Relaxed crystal structures

BaSrAu3 (Cmcm), relaxed in r2SCAN:
{"group": "Cmcm", "cell": {"a": 4.245, "b": 29.002, "c": 4.706}, "sites": [["Ba", "4c", 0, 0.0724, 0.25], ["Sr", "4c", 0, 0.7956, 0.25], ["Au", "4c", 0, 0.3776, 0.25], ["Au", "4c", 0, 0.4742, 0.25], ["Au", "4c", 0, 0.6814, 0.25]]}

SrCoSi3 (I4mm), relaxed in r2SCAN:
{"group": "I4mm", "cell": {"a": 4.139, "c": 9.797}, "sites": [["Sr", "2a", 0, 0, 0], ["Co", "2a", 0, 0, 0.6508], ["Si", "2a", 0, 0, 0.4151], ["Si", "4b", 0, 0.5, 0.251]]}

SrNiAl3 (I4mm), relaxed in r2SCAN:
{"group": "I4mm", "cell": {"a": 4.283, "c": 10.746}, "sites": [["Sr", "2a", 0, 0, 0], ["Ni", "2a", 0, 0, 0.6298], ["Al", "2a", 0, 0, 0.4017], ["Al", "4b", 0, 0.5, 0.24]]}

SrZnAl3 (I4mm), relaxed in r2SCAN:
{"group": "I4mm", "cell": {"a": 4.279, "c": 11.479}, "sites": [["Sr", "2a", 0, 0, 0], ["Zn", "2a", 0, 0, 0.6114], ["Al", "2a", 0, 0, 0.3873], ["Al", "4b", 0, 0.5, 0.2446]]}

SrCuGa3 (I4mm), relaxed in LDA:
{"group": "I4mm", "cell": {"a": 4.187, "c": 10.504}, "sites": [["Sr", "2a", 0, 0, 0], ["Cu", "2a", 0, 0, 0.6254], ["Ga", "2a", 0, 0, 0.396], ["Ga", "4b", 0, 0.5, 0.245]]}

SrAgAl3 (I4mm), relaxed in r2SCAN:
{"group": "I4mm", "cell": {"a": 4.325, "c": 11.649}, "sites": [["Sr", "2a", 0, 0, 0], ["Ag", "2a", 0, 0, 0.6143], ["Al", "2a", 0, 0, 0.3869], ["Al", "4b", 0, 0.5, 0.2483]]}

LiSrAl3 (I-4m2), relaxed in LDA:
{"group": "I-4m2", "cell": {"a": 4.381, "c": 11.178}, "sites": [["Sr", "2a", 0, 0, 0], ["Li", "2c", 0, 0.5, 0.25], ["Al", "2d", 0, 0.5, 0.75], ["Al", "4e", 0, 0, 0.3841]]}
